Relaxed structures from a DFT study of Mo substituting for Si at the (114)[1-10] symmetric tilt grain boundary in C11b MoSi2

They can include metastable forms and reference structures, such as a clean host or a free molecule. Learned potentials proposed many of the starting structures, and made any amorphous part.

A periodic cell (49 Mo and 95 Si atoms), relaxed in r2SCAN with the first 24 atoms held:
144
Lattice="6.792 -5.9819 0 6.792 5.9819 0 0 0 24.0344" pbc="T T T"
Si 7.597 -3.349 0.242
Si 5.333 2.633 0.242
Si 9.861 2.633 0.242
Mo 2.32 -0.952 0.492
Mo 6.848 -0.952 0.492
Mo 11.376 -0.952 0.492
Si 2.655 1.518 0.981
Si 7.183 1.518 0.981
Si 11.711 1.518 0.981
Si 4.716 -1.73 1.651
Si 9.244 -1.73 1.651
Si 6.98 4.252 1.651
Si 2.054 0.121 22.04
Si 6.582 0.121 22.04
Si 11.11 0.121 22.04
Si 6.552 -2.538 22.349
Si 4.288 3.444 22.349
Si 8.816 3.444 22.349
Mo 6.556 -5.119 22.925
Mo 4.292 0.863 22.925
Mo 8.82 0.863 22.925
Si 4.53 -1.563 23.307
Si 9.058 -1.563 23.307
Si 6.794 4.419 23.307
Mo 7.032 -5.201 2.063
Mo 4.768 0.78 2.062
Mo 9.296 0.78 2.063
Si 6.96 -2.633 2.558
Si 4.696 3.349 2.556
Si 9.223 3.348 2.556
Si 2.473 -0.046 3.007
Si 7.002 -0.047 3.007
Si 11.53 -0.048 3.006
Mo 4.723 -3.472 3.512
Mo 9.25 -3.472 3.514
Mo 6.987 2.509 3.512
Si 4.725 -0.899 4.047
Si 9.253 -0.899 4.05
Si 6.989 5.084 4.05
Si 6.984 -4.326 4.489
Si 4.719 1.654 4.487
Si 9.248 1.654 4.487
Mo 2.465 -1.766 4.993
Mo 6.99 -1.764 4.997
Mo 11.519 -1.766 4.988
Si 2.454 0.796 5.506
Si 6.983 0.794 5.504
Si 11.514 0.786 5.5
Si 4.721 -2.618 5.968
Si 9.248 -2.616 5.975
Si 6.985 3.365 5.972
Mo 4.718 -0.051 6.464
Mo 9.248 -0.05 6.473
Mo 0.193 -0.048 6.468
Si 6.974 -3.461 7.007
Si 4.716 2.525 6.997
Si 9.246 2.509 6.994
Si 2.444 -0.891 7.461
Si 6.987 -0.888 7.476
Si 11.507 -0.892 7.471
Mo 2.428 1.66 7.966
Mo 6.99 1.655 7.955
Mo 11.508 1.654 7.96
Si 4.696 -1.731 8.448
Si 9.241 -1.752 8.48
Si 6.97 4.245 8.468
Si 6.971 -5.188 8.917
Si 4.714 0.816 8.89
Si 9.252 0.778 8.905
Mo 9.236 3.342 9.44
Mo 4.701 3.365 9.382
Mo 6.965 -2.59 9.468
Si 2.401 -0.078 9.996
Si 6.951 -0.102 10.038
Si 11.525 -0.118 10.047
Si 4.763 -3.495 10.303
Si 6.971 2.549 10.336
Si 9.261 -3.425 10.397
Mo 4.658 -0.813 10.82
Mo 9.303 -0.893 10.927
Mo 7 5.122 10.885
Si 6.928 -4.409 11.313
Si 8.944 1.461 11.281
Si 4.538 1.602 11.281
Si 3.362 -2.607 11.968
Si 8.241 -2.548 12.409
Si 6.118 3.331 12.354
Mo 5.803 -2.451 12.527
Mo 2.296 0.936 12.505
Mo 6.729 0.923 12.49
Mo 11.19 0.972 12.521
Si 10.981 -1.527 12.953
Si 1.858 -1.469 13.137
Si 6.78 -4.365 13.721
Si 4.412 1.682 13.672
Si 8.884 1.713 13.672
Mo 4.292 -0.789 14.065
Mo 8.907 -0.762 14.092
Mo 6.527 5.178 14.11
Si 4.349 -3.33 14.544
Si 8.959 -3.352 14.582
Si 6.639 2.574 14.606
Si 6.595 -0.037 14.933
Si 11.101 0.048 15.036
Si 2.079 0.048 15.069
Mo 6.635 -2.538 15.538
Mo 4.358 3.462 15.543
Mo 8.858 3.479 15.539
Si 6.585 -5.092 16.087
Si 4.369 0.88 16.062
Si 8.855 0.888 16.072
Si 4.344 -1.66 16.507
Si 8.87 -1.658 16.501
Si 6.598 4.321 16.529
Mo 2.077 1.756 17.02
Mo 6.605 1.755 17.015
Mo 11.122 1.772 17.003
Si 2.073 -0.797 17.537
Si 6.61 -0.795 17.5
Si 11.125 -0.794 17.524
Si 6.601 -3.36 17.982
Si 4.336 2.614 17.992
Si 8.863 2.61 18
Mo 4.337 0.048 18.491
Mo 8.863 0.051 18.495
Mo 13.386 0.051 18.499
Si 4.333 -2.52 19.019
Si 8.858 -2.519 19.02
Si 6.592 3.457 19.025
Si 2.067 0.895 19.492
Si 6.595 0.89 19.49
Si 11.12 0.896 19.49
Mo 2.067 -1.647 19.986
Mo 6.595 -1.647 19.983
Mo 11.123 -1.646 19.986
Si 6.592 -4.236 20.488
Si 4.33 1.743 20.489
Si 8.856 1.743 20.491
Si 4.323 -0.787 20.928
Si 8.848 -0.786 20.928
Si 6.584 5.196 20.93
Mo 4.335 -3.351 21.429
Mo 8.864 -3.352 21.43
Mo 6.599 2.63 21.431

A periodic cell (48 Mo and 96 Si atoms), relaxed in r2SCAN with the first 24 atoms held:
144
Lattice="6.792 -5.9819 0 6.792 5.9819 0 0 0 24.0344" pbc="T T T"
Si 7.597 -3.349 0.242
Si 5.333 2.633 0.242
Si 9.861 2.633 0.242
Mo 2.32 -0.952 0.492
Mo 6.848 -0.952 0.492
Mo 11.376 -0.952 0.492
Si 2.655 1.518 0.981
Si 7.183 1.518 0.981
Si 11.711 1.518 0.981
Si 4.716 -1.73 1.651
Si 9.244 -1.73 1.651
Si 6.98 4.252 1.651
Si 2.054 0.121 22.04
Si 6.582 0.121 22.04
Si 11.11 0.121 22.04
Si 6.552 -2.538 22.349
Si 4.288 3.444 22.349
Si 8.816 3.444 22.349
Mo 6.556 -5.119 22.925
Mo 4.292 0.863 22.925
Mo 8.82 0.863 22.925
Si 4.53 -1.563 23.307
Si 9.058 -1.563 23.307
Si 6.794 4.419 23.307
Mo 7.044 -5.203 2.061
Mo 4.78 0.779 2.061
Mo 9.308 0.779 2.061
Si 6.97 -2.637 2.558
Si 4.706 3.345 2.558
Si 9.234 3.345 2.558
Si 2.488 -0.052 3.008
Si 7.016 -0.052 3.008
Si 11.544 -0.052 3.008
Mo 4.739 -3.478 3.511
Mo 9.267 -3.478 3.511
Mo 7.003 2.504 3.511
Si 4.745 -0.905 4.051
Si 9.273 -0.905 4.051
Si 7.009 5.077 4.051
Si 7.003 -4.335 4.49
Si 4.739 1.647 4.49
Si 9.267 1.647 4.49
Mo 2.485 -1.774 4.992
Mo 7.013 -1.774 4.992
Mo 11.541 -1.774 4.992
Si 2.481 0.782 5.506
Si 7.009 0.782 5.506
Si 11.537 0.782 5.506
Si 4.746 -2.627 5.974
Si 9.274 -2.627 5.974
Si 7.01 3.355 5.974
Mo 0.22 -0.061 6.47
Mo 4.748 -0.061 6.47
Mo 9.276 -0.061 6.47
Si 7.012 -3.472 7.003
Si 4.748 2.51 7.003
Si 9.276 2.51 7.003
Si 2.484 -0.903 7.472
Si 7.012 -0.903 7.472
Si 11.54 -0.903 7.472
Mo 2.481 1.638 7.963
Mo 7.009 1.638 7.963
Mo 11.537 1.638 7.963
Si 4.746 -1.752 8.471
Si 9.274 -1.752 8.471
Si 7.01 4.23 8.471
Si 7.016 -5.203 8.91
Si 4.752 0.779 8.91
Si 9.281 0.779 8.91
Mo 7 -2.637 9.411
Mo 4.736 3.345 9.41
Mo 9.264 3.345 9.411
Si 2.487 -0.123 10.024
Si 7.015 -0.123 10.024
Si 11.543 -0.123 10.024
Si 4.777 -3.449 10.333
Si 9.305 -3.449 10.333
Si 7.04 2.533 10.333
Mo 4.779 -0.871 10.903
Mo 9.307 -0.871 10.903
Mo 7.043 5.111 10.903
Si 6.794 -4.425 11.289
Si 4.531 1.557 11.289
Si 9.058 1.557 11.289
Si 3.724 -2.632 12.254
Si 8.251 -2.633 12.253
Si 5.99 3.35 12.255
Mo 2.208 0.951 12.509
Mo 6.736 0.951 12.509
Mo 11.264 0.951 12.509
Si 1.869 -1.522 13.003
Si 6.398 -1.521 13.005
Si 10.925 -1.521 13.002
Si 6.601 -4.255 13.668
Si 4.337 1.727 13.668
Si 8.865 1.727 13.668
Mo 4.273 -0.782 14.079
Mo 8.801 -0.782 14.079
Mo 6.537 5.2 14.08
Si 4.348 -3.348 14.573
Si 8.876 -3.348 14.573
Si 6.612 2.634 14.574
Si 2.04 0.049 15.026
Si 6.568 0.049 15.027
Si 11.096 0.049 15.026
Mo 6.581 -2.507 15.528
Mo 4.317 3.475 15.528
Mo 8.845 3.475 15.528
Si 6.577 -5.081 16.068
Si 4.313 0.901 16.068
Si 8.841 0.901 16.068
Si 4.319 -1.65 16.507
Si 8.847 -1.65 16.507
Si 6.582 4.332 16.507
Mo 2.046 1.77 17.009
Mo 6.574 1.77 17.009
Mo 11.101 1.77 17.009
Si 2.05 -0.787 17.523
Si 6.578 -0.787 17.523
Si 11.106 -0.787 17.523
Si 6.578 -3.359 17.992
Si 4.314 2.623 17.992
Si 8.842 2.623 17.992
Mo 4.312 0.057 18.488
Mo 8.84 0.057 18.488
Mo 13.368 0.056 18.488
Si 4.314 -2.515 19.021
Si 8.842 -2.515 19.021
Si 6.577 3.467 19.021
Si 2.05 0.899 19.489
Si 6.578 0.899 19.489
Si 11.106 0.899 19.489
Mo 2.054 -1.643 19.981
Mo 6.582 -1.643 19.981
Mo 11.11 -1.643 19.981
Si 6.582 -4.235 20.49
Si 4.318 1.746 20.49
Si 8.846 1.746 20.49
Si 4.313 -0.784 20.928
Si 8.84 -0.784 20.928
Si 6.576 5.198 20.928
Mo 4.328 -3.35 21.428
Mo 8.856 -3.35 21.428
Mo 6.592 2.632 21.428

A periodic cell (49 Mo and 95 Si atoms), relaxed in r2SCAN with the first 24 atoms held:
144
Lattice="6.792 -5.9819 0 6.792 5.9819 0 0 0 24.0344" pbc="T T T"
Si 7.597 -3.349 0.242
Si 5.333 2.633 0.242
Si 9.861 2.633 0.242
Mo 2.32 -0.952 0.492
Mo 6.848 -0.952 0.492
Mo 11.376 -0.952 0.492
Si 2.655 1.518 0.981
Si 7.183 1.518 0.981
Si 11.711 1.518 0.981
Si 4.716 -1.73 1.651
Si 9.244 -1.73 1.651
Si 6.98 4.252 1.651
Si 2.054 0.121 22.04
Si 6.582 0.121 22.04
Si 11.11 0.121 22.04
Si 6.552 -2.538 22.349
Si 4.288 3.444 22.349
Si 8.816 3.444 22.349
Mo 6.556 -5.119 22.925
Mo 4.292 0.863 22.925
Mo 8.82 0.863 22.925
Si 4.53 -1.563 23.307
Si 9.058 -1.563 23.307
Si 6.794 4.419 23.307
Mo 7.035 -5.203 2.06
Mo 4.771 0.779 2.059
Mo 9.299 0.778 2.06
Si 6.962 -2.637 2.557
Si 4.698 3.345 2.556
Si 9.227 3.345 2.557
Si 2.478 -0.05 3.008
Si 7.005 -0.05 3.008
Si 11.534 -0.051 3.007
Mo 4.728 -3.477 3.509
Mo 9.256 -3.477 3.51
Mo 6.991 2.505 3.51
Si 4.731 -0.904 4.049
Si 9.258 -0.904 4.048
Si 6.996 5.079 4.051
Si 6.99 -4.333 4.489
Si 4.726 1.648 4.487
Si 9.254 1.648 4.488
Mo 2.471 -1.772 4.987
Mo 6.998 -1.773 4.99
Mo 11.525 -1.773 4.988
Si 2.465 0.784 5.504
Si 6.991 0.785 5.504
Si 11.519 0.783 5.502
Si 4.729 -2.626 5.972
Si 9.257 -2.627 5.971
Si 6.994 3.356 5.973
Mo 0.205 -0.056 6.467
Mo 4.727 -0.058 6.464
Mo 9.253 -0.061 6.465
Si 6.992 -3.475 6.999
Si 4.727 2.515 6.998
Si 9.256 2.51 7.001
Si 2.463 -0.903 7.468
Si 6.984 -0.906 7.472
Si 11.52 -0.898 7.466
Mo 2.457 1.647 7.969
Mo 6.985 1.643 7.959
Mo 11.518 1.64 7.953
Si 4.726 -1.751 8.47
Si 9.254 -1.761 8.458
Si 6.991 4.235 8.466
Si 6.992 -5.198 8.922
Si 4.731 0.789 8.9
Si 9.253 0.776 8.906
Mo 6.961 -2.646 9.427
Mo 9.237 3.345 9.406
Mo 4.72 3.365 9.392
Si 2.468 -0.113 9.996
Si 6.979 -0.126 10.013
Si 11.524 -0.122 10.031
Si 4.733 -3.467 10.317
Si 7.001 2.546 10.346
Si 9.282 -3.447 10.365
Mo 9.271 -0.891 10.879
Mo 4.716 -0.847 10.884
Mo 7.045 5.112 10.905
Si 6.74 -4.423 11.31
Si 9.007 1.53 11.278
Si 4.55 1.588 11.272
Si 3.682 -2.657 12.221
Si 6.013 3.39 12.324
Mo 8.092 -2.68 12.419
Mo 2.342 0.827 12.469
Mo 11.184 0.912 12.523
Mo 6.712 0.969 12.516
Si 10.821 -1.613 12.935
Si 6.216 -1.442 12.886
Si 1.867 -1.561 13.046
Si 6.543 -4.291 13.631
Si 4.391 1.719 13.664
Si 8.872 1.707 13.683
Mo 4.256 -0.799 14.088
Mo 8.879 -0.752 14.14
Mo 6.553 5.192 14.11
Si 4.356 -3.364 14.556
Si 8.973 -3.391 14.607
Si 6.632 2.625 14.587
Si 2.029 0.031 15.02
Si 6.592 0.045 15.018
Si 11.128 0.036 15.025
Mo 6.604 -2.506 15.477
Mo 8.861 3.476 15.545
Mo 4.353 3.458 15.559
Si 6.591 -5.079 16.056
Si 4.335 0.885 16.075
Si 8.865 0.904 16.08
Si 4.349 -1.666 16.509
Si 8.871 -1.647 16.515
Si 6.606 4.331 16.522
Mo 2.063 1.768 17
Mo 6.592 1.763 17.021
Mo 11.128 1.773 17.012
Si 2.07 -0.79 17.524
Si 6.592 -0.794 17.515
Si 11.128 -0.786 17.53
Si 6.602 -3.356 17.973
Si 4.333 2.618 17.999
Si 8.858 2.618 17.999
Mo 4.326 0.053 18.49
Mo 8.855 0.051 18.498
Mo 13.386 0.059 18.494
Si 4.327 -2.519 19.021
Si 8.855 -2.519 19.023
Si 6.59 3.465 19.025
Si 2.062 0.894 19.493
Si 6.59 0.896 19.492
Si 11.119 0.898 19.49
Mo 2.064 -1.643 19.986
Mo 6.592 -1.644 19.978
Mo 11.119 -1.645 19.986
Si 6.59 -4.233 20.487
Si 4.326 1.745 20.491
Si 8.855 1.745 20.492
Si 4.321 -0.786 20.929
Si 8.847 -0.785 20.93
Si 6.584 5.199 20.929
Mo 8.862 -3.35 21.428
Mo 4.334 -3.35 21.429
Mo 6.597 2.631 21.431

A periodic cell (49 Mo and 95 Si atoms), relaxed in r2SCAN with the first 24 atoms held:
144
Lattice="6.792 -5.9819 0 6.792 5.9819 0 0 0 24.0344" pbc="T T T"
Si 7.597 -3.349 0.242
Si 5.333 2.633 0.242
Si 9.861 2.633 0.242
Mo 2.32 -0.952 0.492
Mo 6.848 -0.952 0.492
Mo 11.376 -0.952 0.492
Si 2.655 1.518 0.981
Si 7.183 1.518 0.981
Si 11.711 1.518 0.981
Si 4.716 -1.73 1.651
Si 9.244 -1.73 1.651
Si 6.98 4.252 1.651
Si 2.054 0.121 22.04
Si 6.582 0.121 22.04
Si 11.11 0.121 22.04
Si 6.552 -2.538 22.349
Si 4.288 3.444 22.349
Si 8.816 3.444 22.349
Mo 6.556 -5.119 22.925
Mo 4.292 0.863 22.925
Mo 8.82 0.863 22.925
Si 4.53 -1.563 23.307
Si 9.058 -1.563 23.307
Si 6.794 4.419 23.307
Mo 7.043 -5.202 2.051
Mo 4.779 0.782 2.054
Mo 9.307 0.782 2.051
Si 6.967 -2.632 2.544
Si 9.231 3.349 2.55
Si 4.705 3.349 2.552
Si 11.542 -0.051 2.997
Si 2.485 -0.049 2.999
Si 7.014 -0.047 2.998
Mo 4.736 -3.475 3.493
Mo 9.264 -3.475 3.497
Mo 7.001 2.509 3.505
Si 4.739 -0.898 4.036
Si 9.272 -0.899 4.036
Si 7.005 5.083 4.047
Si 7 -4.334 4.464
Si 4.736 1.655 4.48
Si 9.266 1.653 4.476
Mo 2.48 -1.766 4.978
Mo 7.011 -1.766 4.965
Mo 11.54 -1.767 4.98
Si 2.476 0.789 5.489
Si 7.008 0.796 5.491
Si 11.531 0.786 5.479
Si 4.738 -2.618 5.945
Si 9.279 -2.616 5.956
Si 7.004 3.362 5.97
Mo 4.74 -0.048 6.449
Mo 9.28 -0.049 6.445
Mo 0.215 -0.053 6.463
Si 7.004 -3.51 6.911
Si 4.745 2.524 6.996
Si 9.268 2.521 6.981
Si 7.013 -0.873 7.415
Si 2.469 -0.889 7.461
Si 11.537 -0.894 7.471
Mo 2.484 1.645 7.931
Mo 11.529 1.644 7.902
Mo 7.006 1.659 7.955
Si 4.73 -1.754 8.413
Si 9.281 -1.747 8.446
Si 6.988 4.268 8.485
Si 4.755 0.776 8.9
Si 9.28 0.778 8.889
Si 7.009 -5.154 8.968
Mo 7 -2.605 9.258
Mo 4.725 3.345 9.411
Mo 9.258 3.355 9.392
Si 2.502 -0.118 10.031
Si 7.053 -0.098 9.979
Si 11.563 -0.103 10.064
Si 4.638 -3.54 10.257
Si 9.247 -3.482 10.328
Si 7.044 2.572 10.33
Mo 4.876 -0.952 10.866
Mo 9.31 -0.867 10.887
Mo 7.056 5.189 10.932
Si 4.534 1.5 11.268
Si 9.044 1.566 11.292
Mo 6.748 -3.721 11.436
Si 3.787 -2.64 12.299
Si 6.001 3.354 12.251
Si 8.616 -2.612 12.449
Mo 2.225 0.938 12.514
Mo 6.717 0.931 12.523
Mo 11.143 0.918 12.584
Si 6.487 -1.624 12.998
Si 1.876 -1.543 13.007
Si 10.947 -1.535 13.044
Si 6.54 -4.311 13.732
Si 4.361 1.704 13.664
Si 8.85 1.7 13.68
Mo 4.308 -0.802 14.079
Mo 8.802 -0.799 14.126
Mo 6.542 5.175 14.104
Si 4.337 -3.365 14.609
Si 6.615 2.618 14.582
Si 8.872 -3.4 14.669
Si 2.047 0.021 15.03
Si 6.568 0.028 15.043
Si 11.1 0.041 15.059
Mo 6.58 -2.527 15.579
Mo 4.319 3.458 15.554
Mo 8.847 3.463 15.551
Si 6.579 -5.092 16.097
Si 4.322 0.887 16.079
Si 8.838 0.897 16.091
Si 4.319 -1.663 16.522
Si 8.847 -1.664 16.541
Si 6.586 4.315 16.525
Mo 2.053 1.75 17.047
Mo 6.575 1.76 17.028
Mo 11.101 1.756 17.042
Si 2.053 -0.799 17.535
Si 6.579 -0.797 17.539
Si 11.109 -0.798 17.541
Si 6.578 -3.371 18.019
Si 4.319 2.611 18.011
Si 8.843 2.615 18.006
Mo 4.315 0.047 18.502
Mo 8.843 0.047 18.507
Mo 13.371 0.044 18.508
Si 4.314 -2.522 19.034
Si 8.844 -2.525 19.039
Si 6.579 3.458 19.033
Si 2.052 0.887 19.508
Si 6.58 0.892 19.499
Si 11.107 0.892 19.504
Mo 2.055 -1.649 19.992
Mo 6.582 -1.648 19.994
Mo 11.111 -1.649 19.994
Si 6.582 -4.24 20.5
Si 4.319 1.741 20.497
Si 8.846 1.742 20.497
Si 4.313 -0.788 20.935
Si 8.84 -0.787 20.937
Si 6.577 5.194 20.937
Mo 4.328 -3.353 21.438
Mo 8.857 -3.354 21.439
Mo 6.592 2.629 21.436

A periodic cell (49 Mo and 95 Si atoms), relaxed in r2SCAN with the first 24 atoms held:
144
Lattice="6.792 -5.9819 0 6.792 5.9819 0 0 0 24.0344" pbc="T T T"
Si 7.597 -3.349 0.242
Si 5.333 2.633 0.242
Si 9.861 2.633 0.242
Mo 2.32 -0.952 0.492
Mo 6.848 -0.952 0.492
Mo 11.376 -0.952 0.492
Si 2.655 1.518 0.981
Si 7.183 1.518 0.981
Si 11.711 1.518 0.981
Si 4.716 -1.73 1.651
Si 9.244 -1.73 1.651
Si 6.98 4.252 1.651
Si 2.054 0.121 22.04
Si 6.582 0.121 22.04
Si 11.11 0.121 22.04
Si 6.552 -2.538 22.349
Si 4.288 3.444 22.349
Si 8.816 3.444 22.349
Mo 6.556 -5.119 22.925
Mo 4.292 0.863 22.925
Mo 8.82 0.863 22.925
Si 4.53 -1.563 23.307
Si 9.058 -1.563 23.307
Si 6.794 4.419 23.307
Mo 7.055 -5.204 2.057
Mo 4.792 0.778 2.058
Mo 9.32 0.778 2.059
Si 6.979 -2.639 2.554
Si 4.715 3.343 2.555
Si 9.243 3.342 2.555
Si 2.501 -0.057 3.002
Si 7.029 -0.055 3.004
Si 11.557 -0.055 3.004
Mo 4.754 -3.483 3.507
Mo 9.282 -3.483 3.504
Mo 7.019 2.499 3.507
Si 4.765 -0.91 4.045
Si 9.293 -0.909 4.047
Si 7.029 5.072 4.045
Si 7.023 -4.34 4.482
Si 4.76 1.641 4.484
Si 9.287 1.641 4.486
Mo 2.509 -1.782 4.985
Mo 7.036 -1.781 4.984
Mo 4.774 4.201 4.984
Si 2.508 0.773 5.49
Si 7.036 0.775 5.501
Si 11.563 0.774 5.499
Si 4.772 -2.637 5.968
Si 9.304 -2.634 5.965
Si 7.039 3.346 5.968
Mo 0.251 -0.071 6.458
Mo 4.779 -0.072 6.461
Mo 9.306 -0.068 6.465
Si 7.046 -3.485 6.984
Si 4.783 2.502 6.99
Si 9.31 2.498 7
Si 2.518 -0.918 7.46
Si 7.047 -0.916 7.461
Si 11.575 -0.91 7.466
Mo 2.523 1.623 7.93
Mo 7.048 1.628 7.957
Mo 11.575 1.627 7.955
Si 4.786 -1.769 8.464
Si 9.314 -1.767 8.466
Si 7.05 4.217 8.464
Si 7.066 -5.218 8.889
Si 4.795 0.763 8.893
Si 9.321 0.763 8.912
Mo 7.049 -2.659 9.387
Mo 4.789 3.341 9.39
Mo 9.304 3.328 9.414
Si 2.536 -0.134 9.991
Si 7.055 -0.143 10.004
Si 11.579 -0.137 10.032
Si 4.816 -3.456 10.329
Si 9.38 -3.501 10.306
Si 7.074 2.525 10.34
Mo 4.839 -0.895 10.9
Mo 9.334 -0.899 10.91
Mo 7.097 5.091 10.902
Si 6.827 -4.438 11.222
Si 9.084 1.525 11.298
Si 4.643 1.565 11.255
Si 8.296 -2.698 12.206
Si 3.712 -2.637 12.231
Si 6.055 3.352 12.297
Mo 2.475 0.894 12.366
Mo 6.78 0.916 12.508
Mo 11.282 0.932 12.547
Si 6.345 -1.598 13.022
Si 1.841 -1.508 13.009
Si 10.912 -1.547 13.002
Mo 6.943 -4.256 13.604
Si 4.405 1.746 13.649
Si 8.886 1.725 13.68
Mo 4.221 -0.766 14.059
Mo 8.78 -0.778 14.088
Mo 6.417 5.13 14.131
Si 4.418 -3.377 14.536
Si 9.005 -3.298 14.579
Si 6.613 2.611 14.587
Si 6.544 0.037 15.03
Si 1.955 0.092 14.953
Si 11.049 0.065 15.043
Mo 8.824 3.491 15.524
Mo 6.537 -2.484 15.566
Mo 4.308 3.468 15.553
Si 6.492 -5.075 16.085
Si 4.278 0.9 16.063
Si 8.816 0.907 16.072
Si 4.277 -1.648 16.509
Si 8.811 -1.636 16.522
Si 6.576 4.331 16.536
Mo 8.815 -4.198 17.014
Mo 6.555 1.776 17.019
Mo 11.06 1.783 17.027
Si 2.027 -0.771 17.512
Si 6.551 -0.779 17.531
Si 11.083 -0.784 17.537
Si 6.561 -3.349 18.008
Si 4.293 2.623 18.004
Si 8.815 2.633 17.998
Mo 4.291 0.064 18.488
Mo 8.822 0.062 18.498
Mo 13.35 0.065 18.496
Si 4.295 -2.507 19.027
Si 8.825 -2.511 19.025
Si 6.561 3.47 19.027
Si 2.036 0.906 19.49
Si 6.563 0.901 19.494
Si 11.087 0.906 19.496
Mo 2.04 -1.635 19.984
Mo 6.568 -1.637 19.992
Mo 11.098 -1.639 19.986
Si 6.572 -4.231 20.495
Si 4.308 1.748 20.493
Si 8.836 1.75 20.493
Si 4.303 -0.78 20.93
Si 8.833 -0.781 20.933
Si 6.568 5.201 20.933
Mo 4.32 -3.347 21.434
Mo 8.85 -3.348 21.432
Mo 6.585 2.634 21.433

A periodic cell (49 Mo and 95 Si atoms), relaxed in r2SCAN with the first 24 atoms held:
144
Lattice="6.792 -5.9819 0 6.792 5.9819 0 0 0 24.0344" pbc="T T T"
Si 7.597 -3.349 0.242
Si 5.333 2.633 0.242
Si 9.861 2.633 0.242
Mo 2.32 -0.952 0.492
Mo 6.848 -0.952 0.492
Mo 11.376 -0.952 0.492
Si 2.655 1.518 0.981
Si 7.183 1.518 0.981
Si 11.711 1.518 0.981
Si 4.716 -1.73 1.651
Si 9.244 -1.73 1.651
Si 6.98 4.252 1.651
Si 2.054 0.121 22.04
Si 6.582 0.121 22.04
Si 11.11 0.121 22.04
Si 6.552 -2.538 22.349
Si 4.288 3.444 22.349
Si 8.816 3.444 22.349
Mo 6.556 -5.119 22.925
Mo 4.292 0.863 22.925
Mo 8.82 0.863 22.925
Si 4.53 -1.563 23.307
Si 9.058 -1.563 23.307
Si 6.794 4.419 23.307
Mo 7.046 -5.203 2.056
Mo 4.783 0.78 2.056
Mo 9.312 0.781 2.059
Si 6.969 -2.635 2.546
Si 4.708 3.346 2.549
Si 9.235 3.344 2.55
Si 2.491 -0.057 2.991
Si 7.02 -0.05 2.998
Si 11.547 -0.052 2.998
Mo 4.742 -3.478 3.505
Mo 9.27 -3.479 3.495
Mo 7.008 2.505 3.507
Si 4.748 -0.902 4.039
Si 9.28 -0.901 4.04
Si 7.016 5.078 4.041
Si 7.006 -4.334 4.471
Si 9.273 1.645 4.479
Si 4.747 1.65 4.475
Mo 2.491 -1.778 4.98
Mo 7.018 -1.77 4.973
Mo 11.553 -1.769 4.982
Si 2.489 0.768 5.46
Si 7.018 0.786 5.496
Si 11.544 0.782 5.494
Si 9.283 -2.627 5.941
Si 4.752 -2.627 5.955
Si 7.021 3.356 5.964
Mo 0.23 -0.06 6.464
Mo 4.756 -0.06 6.453
Mo 9.285 -0.068 6.464
Si 7.015 -3.477 6.95
Si 4.764 2.51 6.975
Si 9.286 2.506 6.992
Si 7.016 -0.894 7.441
Si 2.489 -0.912 7.453
Si 11.556 -0.907 7.459
Mo 2.508 1.625 7.856
Mo 7.027 1.644 7.959
Mo 11.554 1.638 7.952
Si 4.731 -1.752 8.44
Si 9.298 -1.754 8.453
Si 7.019 4.229 8.468
Si 7.046 -5.197 8.911
Si 4.763 0.785 8.915
Si 9.298 0.768 8.906
Mo 6.975 -2.624 9.36
Mo 4.725 3.332 9.395
Mo 9.267 3.343 9.401
Si 7.055 -0.091 10.003
Si 11.558 -0.121 10.015
Si 2.594 -0.234 10.091
Mo 9.087 -3.626 10.329
Si 4.759 -3.468 10.325
Si 7.033 2.543 10.342
Mo 4.884 -0.925 10.882
Mo 9.334 -0.903 10.863
Mo 7.061 5.121 10.913
Si 4.494 1.517 11.292
Si 9.051 1.538 11.294
Si 6.747 -4.4 11.357
Si 3.733 -2.623 12.26
Si 5.994 3.38 12.28
Si 8.326 -2.599 12.39
Mo 11.266 0.947 12.51
Mo 6.684 0.977 12.529
Mo 2.141 0.959 12.614
Si 1.867 -1.534 13.046
Si 6.412 -1.522 13.037
Si 10.936 -1.522 13.049
Si 6.606 -4.256 13.722
Si 4.33 1.715 13.707
Si 8.838 1.719 13.684
Mo 4.272 -0.791 14.087
Mo 8.807 -0.785 14.11
Mo 6.536 5.205 14.116
Si 4.341 -3.353 14.584
Si 8.87 -3.365 14.639
Si 6.6 2.635 14.592
Si 6.565 0.05 15.044
Si 2.033 0.043 15.069
Si 11.097 0.05 15.051
Mo 8.839 3.474 15.544
Mo 6.571 -2.501 15.562
Mo 4.311 3.475 15.56
Si 6.571 -5.081 16.101
Si 4.31 0.9 16.091
Si 8.838 0.905 16.085
Si 4.311 -1.652 16.521
Si 8.84 -1.645 16.533
Si 6.578 4.331 16.53
Mo 2.044 1.767 17.048
Mo 6.569 1.771 17.028
Mo 11.098 1.771 17.024
Si 2.047 -0.788 17.542
Si 6.574 -0.785 17.54
Si 11.103 -0.786 17.541
Si 6.573 -3.358 18.013
Si 4.312 2.622 18.014
Si 8.838 2.621 18.007
Mo 4.309 0.055 18.502
Mo 8.837 0.058 18.503
Mo 13.365 0.055 18.507
Si 4.311 -2.514 19.032
Si 8.838 -2.514 19.037
Si 6.575 3.467 19.034
Si 2.048 0.898 19.507
Si 6.576 0.9 19.5
Si 11.104 0.9 19.5
Mo 2.052 -1.643 19.991
Mo 6.579 -1.642 19.992
Mo 11.108 -1.642 19.992
Si 6.579 -4.236 20.499
Si 4.316 1.746 20.498
Si 8.844 1.746 20.497
Si 4.311 -0.784 20.936
Si 8.839 -0.783 20.936
Si 6.575 5.197 20.937
Mo 4.326 -3.35 21.435
Mo 8.854 -3.351 21.438
Mo 6.59 2.631 21.437
